Relaxed structures from a DFT study of the gas-phase ligand exchange In(CH3)3 + AlCl3 → In(CH3)2Cl + Al(CH3)Cl2

They can include metastable forms and fragments. Learned potentials proposed many of the starting structures.

A free molecule (3 C, 9 H and 1 In atoms, singlet), relaxed in ωB97X-D3(BJ):
13
pbc="F F F"
In 0.013 0.012 -0.014
C -1.612 -1.358 0.338
H -2.471 -0.838 0.792
H -1.949 -1.851 -0.586
H -1.297 -2.141 1.047
C 0.637 1.32 1.58
H 0.979 0.729 2.445
H -0.21 1.937 1.924
H 1.454 1.99 1.274
C 0.991 0.048 -1.931
H 1.259 -0.971 -2.252
H 0.305 0.457 -2.692
H 1.902 0.665 -1.924

A free molecule (2 C, 1 Cl, 6 H and 1 In atoms, singlet), relaxed in ωB97X-D3(BJ):
10
pbc="F F F"
In -0.116 0.267 0.294
C -1.095 0.73 -1.532
H -2.183 0.67 -1.378
H -0.852 1.765 -1.814
H -0.808 0.055 -2.351
C 1.275 -1.134 1.077
H 0.802 -1.679 1.908
H 2.14 -0.589 1.483
H 1.622 -1.854 0.323
Cl -0.785 1.768 1.989

The products' complex (1 Al, 3 C, 3 Cl, 9 H and 1 In atoms, singlet), relaxed in ωB97X-D3(BJ):
17
pbc="F F F"
In -0.457 -1.329 0.418
C 1.35 2.744 -0.433
H 2.132 2.959 -1.18
H 1.833 2.245 0.424
H 0.956 3.711 -0.078
C 1.05 -1.115 1.883
H 1.8 -1.915 1.796
H 1.545 -0.145 1.733
H 0.619 -1.142 2.895
C -1.999 -2.503 -0.421
H -2.793 -2.69 0.316
H -1.609 -3.468 -0.775
H -2.423 -1.953 -1.274
Al -0.053 1.653 -1.19
Cl -1.504 1.04 0.416
Cl -1.181 2.303 -2.848
Cl 0.735 -0.396 -1.683
